Relaxed structures from a DFT study of F at the Σ11 (113)[1-10] symmetric tilt grain boundary in fcc Rh

They can include metastable forms and reference structures, such as a clean host or a free molecule. Learned potentials proposed many of the starting structures, and made any amorphous part.

A bicrystal and its third vector (FRh167), relaxed in r2SCAN:
168
Lattice="9.4061 4.4566 -0.004 0 8.9132 -0.0079 0 -0.0247 27.7341" pbc="T T T"
Rh 1.342 3.239 -0.001
Rh 4.031 3.238 0.006
Rh 6.717 3.239 0.009
Rh 2.687 7.694 -0.002
Rh 5.374 7.696 0.001
Rh 8.06 7.695 -0.002
Rh 9.404 12.15 -0.002
Rh 1.342 5.669 1.269
Rh 4.031 5.669 1.265
Rh 6.717 5.669 1.268
Rh 9.404 5.669 1.266
Rh 2.687 10.126 1.258
Rh 5.373 10.125 1.268
Rh 8.059 10.125 1.265
Rh 2.686 3.652 2.324
Rh 5.373 3.652 2.336
Rh 1.342 8.107 2.326
Rh 4.03 8.106 2.324
Rh 6.717 8.108 2.328
Rh 9.404 8.108 2.324
Rh 8.06 12.563 2.324
Rh 1.342 1.63 3.504
Rh 2.686 6.085 3.505
Rh 5.376 6.087 3.508
Rh 8.06 6.087 3.507
Rh 4.03 10.543 3.507
Rh 6.714 10.543 3.508
Rh 9.404 10.541 3.505
Rh 1.342 4.053 4.646
Rh 2.686 8.508 4.641
Rh 5.372 8.51 4.645
Rh 8.059 8.51 4.644
Rh 9.405 12.965 4.641
Rh 4.031 4.054 4.652
Rh 6.718 4.054 4.653
Rh 0 2.027 5.79
Rh 2.684 2.027 5.786
Rh 1.342 6.485 5.794
Rh 4.031 6.483 5.787
Rh 6.722 6.486 5.801
Rh 5.368 10.943 5.801
Rh 8.06 10.94 5.787
Rh 0 4.46 6.939
Rh 2.685 4.46 6.935
Rh 5.375 4.461 6.938
Rh 8.065 4.461 6.93
Rh 1.342 8.92 6.928
Rh 4.025 8.917 6.93
Rh 6.716 8.917 6.938
Rh 1.342 2.44 8.09
Rh 4.028 2.436 8.087
Rh -0.001 6.893 8.081
Rh 2.685 6.893 8.077
Rh 5.372 6.893 8.077
Rh 8.062 6.893 8.079
Rh 6.718 11.349 8.077
Rh 0.006 0.419 9.231
Rh 4.031 4.863 9.224
Rh 6.728 4.857 9.227
Rh 2.678 9.332 9.219
Rh 5.363 9.314 9.227
Rh 8.06 9.32 9.224
Rh 1.342 4.868 9.253
Rh 0.015 2.837 10.383
Rh 2.67 2.837 10.379
Rh 5.368 2.832 10.361
Rh 1.342 7.296 10.373
Rh 4.029 7.291 10.358
Rh 6.723 7.288 10.353
Rh 8.061 11.748 10.358
Rh 2.713 5.286 11.505
Rh 5.382 5.267 11.537
Rh 8.083 5.285 11.543
Rh 4.008 9.742 11.543
Rh 6.708 9.723 11.537
Rh 9.378 9.743 11.505
Rh 1.342 0.842 11.567
Rh 4.032 3.243 12.599
Rh 6.704 3.25 12.603
Rh 2.703 7.717 12.598
Rh 5.387 7.706 12.595
Rh 8.058 7.7 12.591
Rh 9.387 12.174 12.598
F 1.34 3.703 13.084
Rh 4.026 5.648 13.852
Rh 6.713 5.647 13.871
Rh 9.39 5.62 13.876
Rh 1.342 5.745 13.871
Rh 2.701 10.077 13.868
Rh 5.378 10.103 13.871
Rh 8.065 10.105 13.852
Rh 1.342 3.126 15.103
Rh 4.027 3.198 15.125
Rh 6.713 3.209 15.142
Rh 2.694 7.651 15.135
Rh 5.378 7.666 15.134
Rh 8.064 7.655 15.117
Rh 9.396 12.108 15.135
Rh 1.342 0.747 16.187
Rh 2.686 5.219 16.179
Rh 5.373 5.224 16.185
Rh 8.058 5.226 16.195
Rh 4.032 9.683 16.195
Rh 6.718 9.681 16.185
Rh 9.404 9.676 16.179
Rh 0.007 2.79 17.36
Rh 2.678 2.79 17.356
Rh 5.374 2.791 17.381
Rh 1.342 7.239 17.374
Rh 4.032 7.244 17.37
Rh 6.717 7.248 17.373
Rh 8.058 11.701 17.37
Rh 0 0.36 18.512
Rh 1.342 4.819 18.504
Rh 4.026 4.816 18.503
Rh 6.718 4.817 18.507
Rh 2.685 9.273 18.501
Rh 5.373 9.274 18.507
Rh 8.064 9.273 18.503
Rh 1.342 2.386 19.647
Rh 8.064 6.842 19.648
Rh 4.026 2.386 19.656
Rh 2.686 6.842 19.651
Rh 5.375 6.84 19.651
Rh 6.716 11.296 19.651
Rh 9.404 11.299 19.651
Rh -0.001 4.412 20.799
Rh 2.685 4.412 20.795
Rh 5.372 4.41 20.794
Rh 8.061 4.412 20.796
Rh 1.342 8.868 20.791
Rh 4.03 8.869 20.796
Rh 6.719 8.866 20.794
Rh 2.686 1.979 21.942
Rh 1.342 6.435 21.946
Rh 4.03 6.435 21.942
Rh 6.716 6.434 21.943
Rh 9.405 6.436 21.942
Rh 5.374 10.891 21.943
Rh 8.061 10.891 21.942
Rh 1.342 4.002 23.086
Rh 4.03 4.003 23.095
Rh 6.717 4.002 23.095
Rh 2.686 8.459 23.088
Rh 5.374 8.459 23.087
Rh 8.061 8.459 23.087
Rh 9.404 12.915 23.088
Rh 1.342 1.579 24.226
Rh 2.686 6.036 24.226
Rh 5.375 6.035 24.226
Rh 8.062 6.036 24.226
Rh 4.029 10.492 24.226
Rh 6.716 10.492 24.226
Rh 9.404 10.493 24.226
Rh 2.686 3.601 25.407
Rh 5.373 3.602 25.415
Rh 1.342 8.058 25.412
Rh 4.03 8.058 25.407
Rh 6.718 8.058 25.407
Rh 9.404 8.058 25.407
Rh 8.06 12.514 25.407
Rh 1.342 5.618 26.469
Rh 4.029 5.619 26.464
Rh 6.717 5.62 26.466
Rh 9.404 5.619 26.466
Rh 2.687 10.076 26.458
Rh 5.374 10.077 26.466
Rh 8.061 10.075 26.464

A bicrystal and its third vector (Rh168), relaxed in r2SCAN:
168
Lattice="9.4061 4.4566 0 0 8.9132 0 0 0 27.7465" pbc="T T T"
Rh 1.344 3.235 0
Rh 4.031 3.235 0
Rh 6.719 3.235 0
Rh 0 7.691 0
Rh 2.687 7.691 0
Rh 5.375 7.691 0
Rh 8.062 7.691 0
Rh 0 1.209 1.268
Rh 1.344 5.666 1.268
Rh 4.031 5.666 1.268
Rh 6.719 5.666 1.268
Rh 2.687 10.122 1.268
Rh 5.375 10.122 1.268
Rh 8.062 10.122 1.268
Rh 0 3.647 2.325
Rh 2.687 3.647 2.325
Rh 5.375 3.647 2.325
Rh 1.344 8.104 2.325
Rh 4.031 8.104 2.325
Rh 6.719 8.104 2.325
Rh 8.062 12.561 2.325
Rh 1.344 1.626 3.507
Rh 0 6.082 3.507
Rh 2.687 6.082 3.507
Rh 5.375 6.082 3.507
Rh 8.062 6.082 3.507
Rh 4.031 10.539 3.507
Rh 6.719 10.539 3.507
Rh 1.344 4.049 4.646
Rh 4.031 4.049 4.646
Rh 6.719 4.049 4.646
Rh 0 8.506 4.646
Rh 2.687 8.506 4.646
Rh 5.375 8.506 4.646
Rh 8.062 8.506 4.646
Rh 0 2.024 5.791
Rh 2.687 2.024 5.791
Rh 1.344 6.481 5.791
Rh 4.031 6.481 5.791
Rh 6.719 6.481 5.791
Rh 5.375 10.938 5.791
Rh 8.062 10.938 5.791
Rh 0 4.457 6.937
Rh 2.687 4.457 6.937
Rh 5.375 4.457 6.937
Rh 8.062 4.457 6.937
Rh 1.344 8.913 6.937
Rh 4.031 8.913 6.937
Rh 6.719 8.913 6.937
Rh 1.344 2.432 8.082
Rh 4.031 2.432 8.082
Rh 0 6.889 8.082
Rh 2.687 6.889 8.082
Rh 5.375 6.889 8.082
Rh 8.062 6.889 8.082
Rh 6.719 11.345 8.082
Rh 0 0.408 9.228
Rh 1.344 4.864 9.228
Rh 4.031 4.864 9.228
Rh 6.719 4.864 9.228
Rh 2.687 9.321 9.228
Rh 5.375 9.321 9.228
Rh 8.062 9.321 9.228
Rh 0 2.831 10.366
Rh 2.687 2.831 10.366
Rh 5.375 2.831 10.366
Rh 1.344 7.288 10.366
Rh 4.031 7.288 10.366
Rh 6.719 7.288 10.366
Rh 8.062 11.744 10.366
Rh 1.344 0.809 11.548
Rh 0 5.266 11.548
Rh 2.687 5.266 11.548
Rh 5.375 5.266 11.548
Rh 8.062 5.266 11.548
Rh 4.031 9.723 11.548
Rh 6.719 9.723 11.548
Rh 1.344 3.248 12.605
Rh 4.031 3.248 12.605
Rh 6.719 3.248 12.605
Rh 0 7.704 12.605
Rh 2.687 7.704 12.605
Rh 5.375 7.704 12.605
Rh 8.062 7.704 12.605
Rh 0 1.222 13.873
Rh 1.344 5.679 13.873
Rh 4.031 5.679 13.873
Rh 6.719 5.679 13.873
Rh 2.687 10.135 13.873
Rh 5.375 10.135 13.873
Rh 8.062 10.135 13.873
Rh 1.344 3.248 15.141
Rh 4.031 3.248 15.141
Rh 6.719 3.248 15.141
Rh 0 7.704 15.141
Rh 2.687 7.704 15.141
Rh 5.375 7.704 15.141
Rh 8.062 7.704 15.141
Rh 1.344 0.809 16.199
Rh 0 5.266 16.199
Rh 2.687 5.266 16.199
Rh 5.375 5.266 16.199
Rh 8.062 5.266 16.199
Rh 4.031 9.723 16.199
Rh 6.719 9.723 16.199
Rh 0 2.831 17.38
Rh 2.687 2.831 17.38
Rh 5.375 2.831 17.38
Rh 1.344 7.288 17.38
Rh 4.031 7.288 17.38
Rh 6.719 7.288 17.38
Rh 8.062 11.744 17.38
Rh 0 0.408 18.519
Rh 1.344 4.864 18.519
Rh 4.031 4.864 18.519
Rh 6.719 4.864 18.519
Rh 2.687 9.321 18.519
Rh 5.375 9.321 18.519
Rh 8.062 9.321 18.519
Rh 1.344 2.432 19.664
Rh 4.031 2.432 19.664
Rh 0 6.889 19.664
Rh 2.687 6.889 19.664
Rh 5.375 6.889 19.664
Rh 8.062 6.889 19.664
Rh 6.719 11.345 19.664
Rh 0 4.457 20.81
Rh 2.687 4.457 20.81
Rh 5.375 4.457 20.81
Rh 8.062 4.457 20.81
Rh 1.344 8.913 20.81
Rh 4.031 8.913 20.81
Rh 6.719 8.913 20.81
Rh 0 2.024 21.956
Rh 2.687 2.024 21.956
Rh 1.344 6.481 21.956
Rh 4.031 6.481 21.956
Rh 6.719 6.481 21.956
Rh 5.375 10.938 21.956
Rh 8.062 10.938 21.956
Rh 1.344 4.049 23.101
Rh 4.031 4.049 23.101
Rh 6.719 4.049 23.101
Rh 0 8.506 23.101
Rh 2.687 8.506 23.101
Rh 5.375 8.506 23.101
Rh 8.062 8.506 23.101
Rh 1.344 1.626 24.239
Rh 0 6.082 24.239
Rh 2.687 6.082 24.239
Rh 5.375 6.082 24.239
Rh 8.062 6.082 24.239
Rh 4.031 10.539 24.239
Rh 6.719 10.539 24.239
Rh 0 3.647 25.421
Rh 2.687 3.647 25.421
Rh 5.375 3.647 25.421
Rh 1.344 8.104 25.421
Rh 4.031 8.104 25.421
Rh 6.719 8.104 25.421
Rh 8.062 12.561 25.421
Rh 0 1.209 26.479
Rh 1.344 5.666 26.479
Rh 4.031 5.666 26.479
Rh 6.719 5.666 26.479
Rh 2.687 10.122 26.479
Rh 5.375 10.122 26.479
Rh 8.062 10.122 26.479

A bicrystal and its third vector (Rh24), relaxed in r2SCAN:
{"group": "Cmcm", "cell": {"a": 2.687, "b": 8.913, "c": 27.745}, "sites": [["Rh", "4b", 0, 0.5, 0], ["Rh", "4c", 0, 0.1374, 0.25], ["Rh", "8f", 0, 0.0458, 0.0826], ["Rh", "8f", 0, 0.1356, 0.7043], ["Rh", "8f", 0, 0.2271, 0.5413], ["Rh", "8f", 0, 0.3177, 0.1236], ["Rh", "8f", 0, 0.4091, 0.6662]]}
